Relaxed surfaces of CaMgSnS4 (P2/m)

Miller indices refer to the conventional cell with roughly a = 6.4 Å, b = 3.8 Å, c = 6.9 Å, beta = 109.0°. A slab's termination, or an adsorbate's site, needn't be the most stable one. Unless it was free, the lattice is the bulk crystal's, which may come from another functional.

A (111) slab (4 Ca, 4 Mg, 16 S and 4 Sn atoms), relaxed in r2SCAN+rVV10:
28
Lattice="7.4403 0 0 -0.0505 7.8393 0 0 0 23.284" pbc="T T F"
S 3.649 7.478 7.294
S 0.074 7.509 7.47
Ca 2.02 1.823 7.568
S 0.054 4.033 7.7
S 3.672 4.052 7.656
Mg 5.522 5.864 7.761
Sn 1.925 5.855 7.9
Ca 7.407 0.039 10.231
S 1.801 2.151 10.342
Mg 3.69 3.933 10.268
Sn 7.402 3.918 10.297
S 5.583 5.723 10.282
S 5.545 2.15 10.379
S 1.811 5.746 10.391
S 3.684 0.283 12.893
S 3.695 3.878 12.942
S 7.391 3.879 12.905
S 7.353 0.306 13.002
Mg 1.806 2.097 13.016
Sn 5.533 2.111 12.987
Ca 5.529 5.99 13.054
Sn 3.57 0.174 15.384
Mg 7.413 0.165 15.523
S 1.823 1.977 15.628
S 5.442 1.996 15.584
Ca 3.476 4.206 15.716
S 5.371 6.36 15.814
S 1.796 6.391 15.99

A (10-1) slab (3 Ca, 3 Mg, 12 S and 3 Sn atoms), relaxed in r2SCAN+rVV10 with the first 7 atoms held:
21
Lattice="3.7542 0 0 0 7.7257 0 0 0 28.7925" pbc="T T F"
S 1.877 2.196 12.917
Mg 0 0.395 13.059
Ca 0 4.258 13.059
S 1.877 6.319 13.201
S 0 0.442 15.65
Sn 1.877 6.386 15.763
S 0 4.605 15.875
S 1.877 5.654 7.277
Ca 0 7.584 7.732
S 1.877 2.068 7.751
Mg 0 4.058 7.763
Sn 1.877 2.129 10.331
S 0 3.912 10.269
S 0 0.35 10.472
S 1.877 6.424 18.338
S 1.877 2.807 18.427
Ca 0 0.74 18.511
Mg 0 4.643 18.462
Sn 1.877 2.897 20.907
S 0 4.631 21.063
S 0 1.22 21.342
